Relaxed structures from a DFT study of these cases:
- Cu on In's site with added H near the interface of amorphous Al2O3 on bixbyite In2O3(001)
- Cu on In's site near the interface of amorphous Al2O3 on bixbyite In2O3(001)

They can include metastable forms and reference structures, such as a clean host or a free molecule. Learned potentials proposed many of the starting structures, and made any amorphous part.

A periodic cell (Al44CuHIn47O138, charge -1), relaxed in r2SCAN:
231
Lattice="10.1571 0 0 0 10.1571 0 0 0 26.5713" pbc="T T T"
O 6.497 4.038 0.107
O 1.957 4.507 0.239
O 3.884 9.47 0.336
In 2.675 7.768 0.948
In 7.878 2.696 1.113
In 0.092 4.956 1.078
In 7.61 7.757 1.142
In 0.214 9.833 1.062
In 5.289 0.574 1.248
In 2.71 2.793 1.23
In 5.353 5.437 1.254
O 9.317 1.246 2.073
O 1.206 6.443 2.121
O 6.314 9.099 2.122
O 4.206 4.033 2.212
O 4.012 6.795 2.321
O 1.727 9.174 2.397
O 3.662 1.341 2.534
O 8.739 4.141 2.462
O 6.798 6.342 2.511
O 9.082 8.666 2.454
O 6.504 1.744 2.611
O 1.364 3.645 2.658
In 7.831 0.129 3.326
In 2.661 5.248 3.316
In 0.488 7.768 3.65
In 9.981 2.679 3.682
In 5.523 7.766 3.67
In 4.919 2.682 3.768
In 2.668 0.159 3.994
In 7.795 5.23 4.057
O 4.004 8.727 4.744
O 8.752 1.279 4.849
O 1.36 1.712 4.816
O 6.453 3.682 4.811
O 9.105 6.819 4.775
O 6.792 9.194 4.841
O 3.66 4.139 4.886
O 1.734 6.369 4.859
O 9.214 4.042 5.233
O 6.317 6.442 5.218
O 1.255 9.12 5.198
O 4.102 1.334 5.266
In 0.171 0.514 6.235
In 2.685 2.708 6.241
In 7.798 2.714 6.239
In 5.224 4.903 6.242
In 0.163 5.593 6.22
In 2.678 7.776 6.219
In 7.755 7.78 6.21
In 5.233 9.973 6.215
O 6.353 1.373 7.159
O 1.267 4.058 7.17
O 4.098 6.439 7.19
O 9.187 9.124 7.152
O 6.806 4.143 7.54
O 8.731 6.358 7.511
O 3.645 9.211 7.532
O 1.723 1.289 7.585
O 9.143 1.733 7.614
O 4.052 3.655 7.636
O 1.346 6.825 7.629
O 6.413 8.759 7.616
In 7.771 0.192 8.39
In 2.678 5.223 8.452
In 9.958 7.804 8.736
In 5.592 2.716 8.769
In 0.501 2.756 8.825
In 4.857 7.796 8.754
In 2.671 0.16 9.107
In 7.809 5.239 9.094
O 9.034 3.629 9.787
O 6.408 6.828 9.821
O 6.791 1.277 9.932
O 4.053 1.698 9.891
O 1.848 4.007 9.917
O 1.329 8.755 9.872
O 8.73 9.274 9.928
O 3.641 6.384 9.955
O 9.153 6.554 10.248
O 6.351 4.067 10.305
O 4.072 9.135 10.324
O 1.269 1.338 10.377
In 7.827 2.714 11.249
In 7.716 7.821 11.245
In 5.203 0.522 11.303
In 2.734 2.685 11.272
In 5.257 5.615 11.264
In 2.634 7.773 11.285
In 0.122 9.995 11.305
Cu 9.557 5.322 11.614
O 4.137 4.049 12.18
H 0.856 4.055 12.239
O 6.278 9.134 12.233
O 9.181 1.349 12.398
O 1.252 6.395 12.374
O 6.434 1.817 12.621
O 6.809 6.374 12.607
O 9.079 8.765 12.644
O 8.735 4.026 12.738
O 4.055 6.9 12.67
O 1.669 9.186 12.659
O 3.626 1.311 12.832
O 1.413 3.538 12.865
In 7.668 0.13 13.417
In 2.77 5.323 13.379
In 4.93 2.746 13.829
In 0.383 7.706 13.768
In 5.525 7.756 13.918
In 9.91 2.673 13.988
In 7.876 5.326 14.161
In 2.563 0.054 14.253
O 3.813 4.246 14.814
O 8.918 6.987 14.914
O 6.976 8.976 14.896
O 4.151 9.04 15.007
O 1.068 1.394 15.099
O 6.713 3.569 15.097
O 8.675 1.123 15.228
O 5.787 1.242 15.206
O 6.097 6.155 15.263
O 2.155 6.279 15.273
O 9.329 4.16 15.391
O 1.1 8.878 15.448
Al 7.234 1.996 15.794
Al 7.994 8.086 15.96
Al 4.769 0.135 16.092
Al 10.151 0.152 16.105
O 3.345 1.161 16.303
Al 6.018 4.74 16.251
Al 3.056 4.935 16.285
O 1.606 3.867 16.446
Al 1.915 2.083 16.735
Al 0.068 4.782 16.744
Al 1.68 7.328 16.652
O 9.135 9.061 16.947
O 4.629 4.089 17.127
O 0.133 6.513 17.228
O 7.449 4.877 17.401
O 7.057 7.609 17.368
O 0.626 1.074 17.544
O 7.299 2.057 17.564
O 5.577 9.893 17.588
O 2.871 6.13 17.651
O 1.471 8.518 18.028
O 9.762 3.944 18.342
Al 7.997 3.478 18.407
Al 7.58 6.32 18.402
Al 9.876 8.116 18.364
O 2.449 2.764 18.492
Al 4.167 3.192 18.558
Al 5.853 8.299 18.578
Al 6.517 0.807 18.717
O 4.147 8.009 19
Al 0.758 0.693 19.276
O 5.017 1.81 19.387
Al 1.094 3.577 19.368
Al 3.392 6.233 19.391
O 6.196 6.584 19.402
Al 2.596 8.712 19.361
O 8.893 6.943 19.455
O 6.818 9.4 19.607
O 9.748 9.518 19.625
O 6.931 3.897 19.724
O 4.286 4.559 19.66
O 2.458 0.263 19.778
O 7.723 1.434 20.048
O 0.302 2.176 20.177
O 1.882 4.846 20.297
O 2.105 7.306 20.293
Al 5.942 5.299 20.594
Al 8.239 9.822 20.663
Al 3.935 1.009 20.773
Al 6.487 2.555 20.913
O 4.291 6.261 21.217
Al 8.564 6.774 21.255
Al 3.68 4.24 21.419
O 3.103 2.47 21.518
Al 9.258 2.257 21.559
Al 1.661 6.159 21.64
O 5.54 1.213 21.736
O 7.307 5.667 21.733
O 5.444 3.936 21.788
O 7.898 8.361 21.801
O 3.743 9.49 21.774
O 9.168 0.529 22.023
O 10.05 6.11 22.001
O 7.756 2.94 22.106
Al 3.993 7.717 22.197
O 0.149 3.382 22.502
O 2.51 4.671 22.723
Al 1.829 2.849 22.814
O 1.494 0.964 22.936
O 2.398 7.351 22.858
Al 6.934 4.231 23.082
Al 2.938 10.15 23.2
Al 6.948 8.287 23.345
Al 0.009 0.072 23.4
Al 9.951 4.947 23.401
Al 5.737 1.182 23.48
O 5.223 7.74 23.489
O 0.11 8.566 23.946
O 6.908 10.017 23.979
O 4.115 0.916 24.12
O 6.167 2.728 24.161
O 8.428 4.662 24.167
O 6.123 5.392 24.16
O 7.952 7.364 24.433
Al 1.757 7.703 24.54
O 1.666 3.133 24.592
O 0.853 5.868 24.553
O 2.496 9.352 24.654
O 9.5 1.053 24.78
Al 4.833 6.356 24.888
Al 2.335 4.86 25.123
O 4.117 4.583 25.302
Al 7.486 5.783 25.268
Al 7.932 0.353 25.375
O 3.139 6.81 25.435
Al 9.451 7.764 25.39
Al 0.477 2.249 25.574
Al 5.278 3.272 25.576
Al 3.236 0.474 25.748
O 6.023 6.735 26.28
O 0.882 8.069 26.312
O 8.615 9.145 26.298
O 4.23 2.009 26.425
O 1.602 1.168 26.522
O 6.946 1.18 26.507
O 9.592 3.228 26.543
O 8.795 6.338 26.538

A periodic cell (Al44CuHIn47O138, charge -1), relaxed in r2SCAN:
231
Lattice="10.1571 0 0 0 10.1571 0 0 0 26.5713" pbc="T T T"
O 6.55 4.009 0.119
O 1.943 4.507 0.182
O 3.868 9.408 0.322
In 2.645 7.711 0.916
In 0.089 4.929 1.031
In 7.875 2.662 1.139
In 7.59 7.709 1.142
In 0.202 9.788 1.069
In 2.706 2.791 1.184
In 5.305 5.392 1.189
In 5.263 0.525 1.252
O 9.307 1.207 2.091
O 1.187 6.405 2.112
O 6.302 9.063 2.126
O 4.2 3.995 2.205
O 3.99 6.757 2.294
O 1.719 9.123 2.395
O 3.647 1.315 2.522
O 8.753 4.118 2.469
O 6.76 6.289 2.497
O 9.066 8.623 2.455
O 6.496 1.703 2.618
O 1.37 3.611 2.636
In 7.824 0.094 3.327
In 2.653 5.217 3.296
In 0.485 7.728 3.639
In 4.92 2.656 3.748
In 9.986 2.656 3.674
In 5.507 7.719 3.655
In 2.666 0.123 3.973
In 7.787 5.203 4.043
O 4.003 8.694 4.743
O 1.358 1.677 4.805
O 6.449 3.652 4.82
O 9.103 6.79 4.775
O 6.787 9.164 4.84
O 8.749 1.249 4.862
O 3.67 4.122 4.873
O 1.736 6.338 4.856
O 4.113 1.304 5.25
O 9.209 4.013 5.238
O 6.32 6.418 5.221
O 1.253 9.085 5.191
In 0.165 0.468 6.216
In 2.709 2.685 6.195
In 7.794 2.687 6.238
In 5.227 4.88 6.235
In 0.162 5.568 6.21
In 2.672 7.753 6.217
In 7.765 7.77 6.202
In 5.239 9.948 6.208
O 1.293 4.027 7.128
O 6.356 1.349 7.176
O 4.099 6.418 7.193
O 9.195 9.102 7.178
O 1.764 1.233 7.539
O 8.732 6.347 7.512
O 3.648 9.192 7.534
O 9.154 1.724 7.638
O 4.054 3.635 7.634
O 6.816 4.123 7.561
O 1.338 6.794 7.635
O 6.418 8.739 7.617
In 7.772 0.161 8.406
In 2.683 5.213 8.451
In 0.604 2.662 8.714
In 5.582 2.708 8.787
In 9.956 7.742 8.792
In 4.847 7.792 8.751
In 2.7 0.163 9.121
In 7.732 5.321 9.081
O 9.134 3.658 9.756
O 6.386 6.858 9.845
O 6.834 1.318 9.938
O 4.031 1.746 9.945
O 1.772 4.011 9.883
O 1.339 8.75 9.878
O 8.736 9.232 9.941
O 3.637 6.381 9.968
O 1.268 1.338 10.345
O 6.401 4.089 10.308
H 9.736 4.239 10.267
O 9.141 6.428 10.312
O 4.097 9.156 10.321
In 5.195 0.553 11.332
In 7.805 2.742 11.3
In 5.259 5.635 11.298
In 2.674 7.822 11.301
In 7.75 7.793 11.283
In 0.127 10.006 11.3
In 2.63 2.747 11.355
Cu 9.974 5.401 12.072
O 4.169 4.065 12.199
O 6.301 9.156 12.22
O 9.207 1.403 12.368
O 1.302 6.513 12.39
O 6.439 1.827 12.627
O 6.81 6.389 12.621
O 8.729 4.098 12.668
O 4.039 6.909 12.695
O 9.099 8.797 12.657
O 1.684 9.245 12.662
O 3.654 1.329 12.847
O 1.572 3.566 13.003
In 7.697 0.168 13.414
In 2.748 5.293 13.417
In 4.938 2.794 13.813
In 0.405 7.78 13.82
In 10.037 2.783 13.909
In 5.515 7.801 13.916
In 7.913 5.361 14.182
In 2.547 0.129 14.267
O 4.095 4.499 14.898
O 8.939 7.032 14.936
O 6.961 9.033 14.877
O 6.735 3.627 15.031
O 4.147 9.117 15.009
O 1.056 1.432 15.135
O 8.675 1.157 15.201
O 5.785 1.341 15.197
O 2.121 6.302 15.276
O 6.195 6.274 15.284
O 9.371 4.186 15.384
O 1.118 8.933 15.466
Al 7.264 2.069 15.768
Al 7.945 8.107 15.936
Al 4.761 0.24 16.064
Al 10.119 0.206 16.108
Al 5.863 4.766 16.103
O 3.34 1.247 16.334
Al 3.098 5.014 16.325
O 1.666 3.928 16.448
Al 1.71 7.39 16.66
Al 1.888 2.131 16.772
Al 0.1 4.818 16.75
O 9.103 9.082 16.92
O 4.614 4.106 17.197
O 7.386 4.907 17.329
O 0.192 6.539 17.265
O 7.001 7.688 17.363
O 7.33 2.115 17.544
O 5.621 10.024 17.526
O 0.584 1.118 17.564
O 3.046 6.289 17.612
O 1.416 8.588 18.011
Al 7.39 6.323 18.347
Al 9.816 8.121 18.326
Al 7.976 3.565 18.367
O 9.766 4 18.362
O 2.385 2.817 18.546
Al 5.836 8.478 18.471
Al 4.112 3.227 18.611
Al 6.528 0.896 18.701
O 4.168 8.257 18.972
O 5.888 6.495 19.226
Al 0.7 0.708 19.291
Al 3.813 6.434 19.303
Al 2.551 8.763 19.319
O 4.989 1.837 19.398
O 8.717 6.956 19.399
Al 1.052 3.595 19.474
O 6.798 9.445 19.576
O 9.703 9.507 19.633
O 6.892 3.929 19.698
O 4.171 4.581 19.731
O 2.397 0.286 19.801
O 7.686 1.455 20.045
O 2.182 7.253 20.129
O 0.24 2.179 20.209
O 1.778 4.715 20.638
Al 5.878 5.277 20.6
Al 8.191 9.865 20.662
Al 3.918 1.006 20.778
Al 6.473 2.569 20.908
O 4.368 6.353 21.21
Al 8.474 6.819 21.21
O 3.075 2.425 21.54
Al 3.6 4.216 21.496
Al 1.537 6.308 21.453
Al 9.277 2.282 21.631
O 5.535 1.209 21.739
O 7.233 5.717 21.683
O 5.42 3.926 21.785
O 7.829 8.397 21.788
O 3.717 9.482 21.775
O 9.973 6.173 21.938
O 9.123 0.544 22.042
O 7.758 2.988 22.085
Al 3.981 7.725 22.224
O 0.187 3.388 22.579
O 2.337 7.302 22.755
O 1.451 0.928 22.941
Al 1.871 2.8 22.914
Al 6.885 4.226 23.077
O 2.775 4.47 23.068
Al 2.905 10.142 23.19
Al 10.127 0.045 23.401
Al 9.92 4.98 23.357
Al 6.908 8.296 23.351
Al 5.7 1.175 23.483
O 5.189 7.757 23.53
O 0.086 8.534 23.927
O 6.872 10.015 23.994
O 4.077 0.9 24.12
O 8.395 4.686 24.121
O 6.085 5.391 24.145
O 6.143 2.721 24.16
O 7.927 7.367 24.419
O 0.856 5.833 24.488
Al 1.726 7.633 24.485
O 2.49 9.284 24.617
O 1.686 2.991 24.686
O 9.466 1.008 24.792
Al 4.83 6.359 24.907
Al 2.401 4.77 25.02
Al 7.467 5.78 25.248
O 3.124 6.765 25.348
Al 7.899 0.326 25.39
Al 9.428 7.753 25.384
O 4.195 4.589 25.541
Al 0.449 2.173 25.61
Al 5.314 3.219 25.63
Al 3.208 0.413 25.742
O 6.037 6.736 26.277
O 0.866 8.025 26.29
O 8.592 9.119 26.309
O 4.223 1.951 26.43
O 6.914 1.165 26.514
O 8.787 6.314 26.513
O 1.574 1.079 26.552
O 9.573 3.177 26.554

A periodic cell (Al44CuHIn47O138, net moment 1 μB), relaxed in r2SCAN:
231
Lattice="10.1571 0 0 0 10.1571 0 0 0 26.5713" pbc="T T T"
O 6.487 4.036 0.123
O 1.959 4.523 0.257
O 3.879 9.482 0.347
In 2.676 7.777 0.944
In 7.877 2.705 1.116
In 0.087 4.971 1.076
In 7.602 7.767 1.137
In 0.212 9.841 1.06
In 5.289 0.585 1.248
In 2.707 2.8 1.231
In 5.348 5.445 1.256
O 9.319 1.255 2.094
O 1.201 6.449 2.137
O 6.312 9.111 2.13
O 4.201 4.047 2.229
O 4.007 6.806 2.332
O 1.722 9.184 2.409
O 3.663 1.354 2.547
O 8.741 4.148 2.48
O 6.794 6.353 2.52
O 9.075 8.674 2.463
O 6.505 1.756 2.624
O 1.372 3.649 2.676
In 7.832 0.14 3.323
In 2.657 5.26 3.316
In 0.485 7.781 3.648
In 9.98 2.693 3.683
In 5.518 7.779 3.665
In 4.921 2.696 3.766
In 2.664 0.173 3.993
In 7.798 5.247 4.059
O 1.356 1.73 4.84
O 6.449 3.7 4.827
O 9.11 6.833 4.795
O 4.005 8.745 4.754
O 6.791 9.216 4.848
O 8.747 1.294 4.873
O 3.66 4.158 4.91
O 1.732 6.375 4.881
O 6.322 6.462 5.231
O 1.251 9.134 5.211
O 4.102 1.356 5.28
O 9.219 4.055 5.261
In 0.163 0.531 6.231
In 2.695 2.727 6.238
In 7.786 2.724 6.236
In 5.226 4.923 6.24
In 0.164 5.609 6.229
In 2.675 7.797 6.216
In 7.758 7.81 6.2
In 5.235 9.992 6.209
O 6.347 1.389 7.184
O 1.281 4.074 7.229
O 4.101 6.461 7.191
O 9.182 9.161 7.167
O 8.733 6.398 7.532
O 3.645 9.229 7.536
O 1.723 1.31 7.596
O 6.808 4.158 7.558
O 6.418 8.781 7.621
O 9.125 1.774 7.662
O 4.04 3.683 7.683
O 1.342 6.839 7.656
In 7.761 0.203 8.411
In 2.694 5.255 8.443
In 4.87 7.819 8.743
In 9.944 7.835 8.742
In 0.511 2.732 8.796
In 5.602 2.736 8.789
In 2.688 0.181 9.107
In 7.769 5.3 9.084
O 6.408 6.853 9.831
O 4.043 1.741 9.917
O 9.214 3.848 9.869
O 3.655 6.392 9.948
O 1.333 8.783 9.873
O 8.721 9.252 9.938
O 6.849 1.35 9.955
O 1.749 4.131 10.045
O 6.41 4.09 10.315
O 9.157 6.527 10.307
O 4.096 9.168 10.314
O 1.259 1.372 10.376
Cu 0.255 5.192 10.767
In 5.228 0.557 11.313
In 2.698 2.67 11.334
In 7.871 2.792 11.312
In 5.26 5.614 11.271
In 2.677 7.807 11.266
In 7.721 7.807 11.287
In 0.121 9.985 11.316
O 4.122 4.04 12.15
O 1.23 6.319 12.187
O 6.276 9.139 12.23
O 9.176 1.33 12.386
H 0.683 4.014 12.463
O 6.432 1.837 12.627
O 6.801 6.356 12.6
O 9.1 8.743 12.65
O 8.816 4.03 12.742
O 4.034 6.893 12.668
O 1.68 9.127 12.661
O 3.606 1.301 12.842
O 1.387 3.527 12.937
In 2.753 5.305 13.342
In 7.661 0.118 13.428
In 0.401 7.639 13.742
In 4.922 2.728 13.857
In 5.523 7.73 13.933
In 9.863 2.631 14.044
In 7.882 5.269 14.131
In 2.552 0.023 14.274
O 3.796 4.249 14.783
O 8.927 6.938 14.865
O 6.993 8.931 14.88
O 4.148 9.008 15.007
O 1.046 1.35 15.099
O 6.681 3.539 15.099
O 8.653 1.095 15.228
O 5.785 1.198 15.193
O 6.111 6.125 15.245
O 2.069 6.264 15.192
O 9.276 4.107 15.435
O 1.089 8.843 15.426
Al 7.215 1.974 15.805
Al 8.006 8.028 15.944
Al 4.76 0.107 16.095
Al 10.145 0.113 16.111
O 3.331 1.139 16.271
Al 6.02 4.728 16.26
Al 3.031 4.902 16.257
O 1.584 3.84 16.418
Al 1.644 7.307 16.623
Al 1.902 2.059 16.737
Al 0.044 4.752 16.755
O 9.131 9.022 16.933
O 4.608 4.07 17.102
O 0.107 6.487 17.211
O 7.438 4.856 17.41
O 7.055 7.578 17.356
O 0.617 1.048 17.544
O 7.281 2.04 17.568
O 2.842 6.118 17.59
O 5.567 9.874 17.588
O 1.458 8.494 18.007
O 9.754 3.921 18.35
Al 7.987 3.454 18.419
Al 7.582 6.302 18.409
Al 9.868 8.1 18.371
O 2.44 2.755 18.474
Al 4.161 3.184 18.551
Al 5.85 8.275 18.575
Al 6.5 0.792 18.724
O 4.134 7.97 18.964
Al 0.75 0.678 19.282
Al 2.594 8.699 19.335
O 5.001 1.797 19.378
Al 1.089 3.562 19.37
Al 3.349 6.206 19.363
O 6.205 6.584 19.41
O 8.895 6.928 19.457
O 4.28 4.558 19.641
O 6.81 9.385 19.605
O 9.738 9.506 19.619
O 6.923 3.892 19.729
O 2.455 0.247 19.763
O 7.712 1.427 20.045
O 0.301 2.163 20.181
O 1.88 4.858 20.258
O 2.094 7.304 20.277
Al 5.936 5.302 20.598
Al 8.231 9.815 20.663
Al 3.928 1.004 20.77
Al 6.485 2.554 20.92
O 4.28 6.252 21.214
Al 8.562 6.768 21.259
Al 3.681 4.242 21.412
O 3.095 2.472 21.505
Al 9.258 2.253 21.566
Al 1.66 6.16 21.631
O 5.532 1.214 21.735
O 7.304 5.661 21.741
O 5.438 3.935 21.787
O 7.894 8.356 21.803
O 3.742 9.489 21.774
O 9.166 0.523 22.023
O 10.051 6.108 22.001
O 7.754 2.935 22.111
Al 3.991 7.712 22.191
O 0.147 3.38 22.502
O 2.494 4.673 22.698
Al 1.828 2.852 22.813
O 1.494 0.968 22.943
O 2.395 7.352 22.853
Al 6.938 4.232 23.084
Al 2.938 10.149 23.202
Al 6.945 8.289 23.347
Al 0.008 0.075 23.402
Al 9.958 4.947 23.402
Al 5.733 1.185 23.479
O 5.221 7.734 23.488
O 0.113 8.57 23.954
O 6.903 10.019 23.983
O 4.111 0.922 24.123
O 6.168 2.728 24.167
O 8.434 4.665 24.171
O 6.125 5.387 24.172
O 7.952 7.371 24.44
Al 1.757 7.705 24.535
O 1.661 3.149 24.596
O 0.854 5.876 24.561
O 2.499 9.352 24.659
O 9.497 1.058 24.782
Al 4.834 6.362 24.887
Al 2.33 4.871 25.139
O 4.112 4.59 25.305
Al 7.492 5.789 25.266
Al 7.929 0.358 25.375
O 3.138 6.816 25.441
Al 9.452 7.771 25.394
Al 0.473 2.256 25.573
Al 5.276 3.28 25.575
Al 3.234 0.479 25.748
O 6.023 6.742 26.287
O 0.88 8.078 26.326
O 8.615 9.152 26.304
O 4.228 2.017 26.433
O 1.599 1.177 26.527
O 6.952 1.18 26.522
O 8.794 6.342 26.546
O 9.596 3.232 26.558

A periodic cell (Al44CuHIn47O138, charge +1), relaxed in r2SCAN:
231
Lattice="10.1571 0 0 0 10.1571 0 0 0 26.5713" pbc="T T T"
O 6.503 4.035 0.118
O 1.973 4.526 0.271
O 3.891 9.476 0.339
In 2.692 7.77 0.938
In 7.888 2.696 1.108
In 0.091 4.966 1.069
In 7.61 7.754 1.136
In 0.225 9.829 1.057
In 5.306 0.571 1.236
In 2.716 2.786 1.224
In 5.358 5.435 1.248
O 9.326 1.234 2.089
O 1.205 6.434 2.139
O 6.321 9.095 2.138
O 4.217 4.03 2.217
O 4.019 6.792 2.331
O 1.731 9.16 2.405
O 3.68 1.334 2.537
O 8.756 4.13 2.485
O 6.807 6.333 2.532
O 9.085 8.646 2.476
O 6.525 1.737 2.618
O 1.388 3.626 2.681
In 7.838 0.114 3.315
In 2.671 5.241 3.296
In 0.492 7.749 3.647
In 4.942 2.673 3.741
In 9.992 2.663 3.67
In 5.54 7.748 3.666
In 2.689 0.134 3.97
In 7.805 5.21 4.062
O 1.364 1.673 4.812
O 6.462 3.661 4.839
O 4.026 8.706 4.76
O 8.757 1.255 4.867
O 3.685 4.135 4.886
O 1.749 6.34 4.878
O 9.128 6.793 4.85
O 6.818 9.175 4.863
O 1.274 9.082 5.204
O 4.133 1.317 5.26
O 9.215 4.019 5.271
O 6.348 6.426 5.258
In 0.167 0.456 6.189
In 2.719 2.686 6.17
In 7.798 2.674 6.232
In 5.233 4.88 6.233
In 0.186 5.565 6.217
In 2.696 7.751 6.207
In 7.776 7.765 6.224
In 5.251 9.948 6.197
O 1.304 4.016 7.135
O 6.366 1.333 7.194
O 4.112 6.41 7.209
O 9.215 9.087 7.195
O 1.77 1.224 7.535
O 3.669 9.18 7.543
O 9.147 1.681 7.638
O 6.815 4.11 7.577
O 6.434 8.726 7.636
O 4.042 3.632 7.653
O 8.77 6.355 7.676
O 1.357 6.787 7.655
In 7.78 0.127 8.409
In 2.687 5.201 8.44
In 0.593 2.632 8.663
In 4.877 7.775 8.74
In 5.574 2.675 8.756
In 9.996 7.758 8.779
In 2.708 0.158 9.092
In 7.712 5.264 9.119
O 9.085 3.599 9.701
O 6.821 1.264 9.949
O 4.013 1.747 9.936
O 1.668 4.051 9.89
O 6.435 6.833 9.875
O 1.337 8.759 9.883
O 3.65 6.374 9.963
O 8.732 9.113 9.951
H 9.752 4.151 10.147
O 6.362 4.051 10.324
O 4.107 9.156 10.308
O 1.242 1.339 10.354
O 9.195 6.247 10.667
In 5.164 0.555 11.333
In 7.76 2.694 11.274
In 2.6 2.765 11.286
In 5.225 5.605 11.288
In 2.697 7.842 11.267
In 0.115 9.991 11.313
In 7.718 7.783 11.354
Cu 10.146 5.189 11.919
O 4.053 4.066 12.163
O 6.259 9.156 12.249
O 1.229 6.497 12.283
O 9.154 1.406 12.369
O 8.716 4.166 12.538
O 6.375 1.845 12.639
O 6.737 6.371 12.645
O 4.006 6.912 12.682
O 9.082 8.815 12.676
O 1.679 9.183 12.662
O 3.52 1.38 12.824
O 1.141 3.942 12.76
In 2.73 5.347 13.39
In 7.633 0.155 13.451
In 0.391 7.783 13.837
In 4.858 2.75 13.867
In 9.933 2.737 13.935
In 5.475 7.775 13.964
In 7.806 5.339 14.17
In 2.531 0.098 14.285
O 3.734 4.243 14.803
O 8.88 7.011 14.853
O 6.952 8.98 14.903
O 4.122 9.067 14.996
O 1.029 1.46 15.063
O 6.671 3.595 15.078
O 8.643 1.17 15.192
O 5.76 1.251 15.189
O 2.093 6.345 15.224
O 9.293 4.213 15.292
O 6.037 6.157 15.271
O 1.078 8.966 15.448
Al 7.199 2.021 15.787
Al 7.985 8.1 15.964
Al 4.742 0.152 16.099
Al 10.11 0.208 16.102
O 3.307 1.19 16.242
Al 6.006 4.758 16.289
Al 3.015 4.936 16.288
O 1.544 3.899 16.396
Al 1.888 2.126 16.729
Al 10.155 4.797 16.713
Al 1.652 7.316 16.689
O 9.114 9.096 16.927
O 4.593 4.099 17.109
O 0.075 6.529 17.179
O 7.456 4.881 17.39
O 7.056 7.606 17.361
O 0.609 1.107 17.527
O 7.26 2.076 17.544
O 2.818 6.132 17.627
O 5.554 9.899 17.578
O 1.442 8.519 18.029
O 9.736 3.946 18.303
O 2.424 2.808 18.447
Al 7.978 3.464 18.427
Al 7.588 6.325 18.412
Al 9.841 8.166 18.374
Al 4.149 3.211 18.565
Al 5.837 8.296 18.582
Al 6.484 0.818 18.716
O 4.12 7.997 18.964
Al 0.745 0.728 19.274
Al 1.072 3.616 19.349
O 4.985 1.817 19.366
Al 3.329 6.226 19.399
O 6.196 6.602 19.395
Al 2.587 8.732 19.36
O 8.897 6.968 19.454
O 6.799 9.414 19.599
O 9.724 9.562 19.607
O 6.908 3.928 19.716
O 4.266 4.576 19.656
O 2.445 0.288 19.756
O 7.699 1.465 20.01
O 0.29 2.217 20.166
O 1.857 4.907 20.239
O 2.092 7.343 20.304
Al 5.935 5.335 20.603
Al 8.219 9.854 20.66
Al 3.932 1.025 20.773
Al 6.493 2.583 20.916
O 4.287 6.278 21.212
Al 8.569 6.799 21.264
Al 3.699 4.253 21.429
O 3.104 2.492 21.506
Al 9.281 2.289 21.58
Al 1.657 6.182 21.644
O 5.544 1.236 21.725
O 7.306 5.694 21.734
O 5.451 3.958 21.79
O 7.898 8.388 21.798
O 3.739 9.509 21.762
O 9.167 0.556 22.012
O 10.05 6.13 22.011
O 7.769 2.969 22.092
Al 3.994 7.733 22.197
O 0.162 3.404 22.516
O 2.499 4.691 22.688
Al 1.841 2.87 22.821
O 1.495 0.984 22.936
O 2.404 7.365 22.863
Al 6.945 4.249 23.085
Al 2.937 0.007 23.198
Al 6.95 8.302 23.346
Al 0.007 0.087 23.393
Al 9.963 4.968 23.411
Al 5.742 1.196 23.474
O 5.225 7.752 23.491
O 0.117 8.584 23.951
O 6.912 10.031 23.978
O 4.118 0.932 24.113
O 6.177 2.741 24.157
O 8.438 4.676 24.171
O 6.13 5.404 24.168
O 7.958 7.382 24.438
Al 1.764 7.718 24.54
O 1.681 3.158 24.603
O 0.864 5.884 24.568
O 2.504 9.364 24.655
O 9.504 1.065 24.778
Al 4.842 6.375 24.89
Al 2.341 4.881 25.156
O 4.124 4.599 25.313
Al 7.497 5.799 25.264
Al 7.94 0.359 25.372
O 3.145 6.824 25.448
Al 9.459 7.779 25.391
Al 0.487 2.256 25.57
Al 5.286 3.281 25.571
Al 3.247 0.481 25.744
O 6.035 6.746 26.293
O 0.889 8.08 26.325
O 8.623 9.154 26.311
O 4.241 2.014 26.427
O 1.61 1.177 26.527
O 6.958 1.179 26.515
O 8.803 6.343 26.544
O 9.608 3.229 26.557
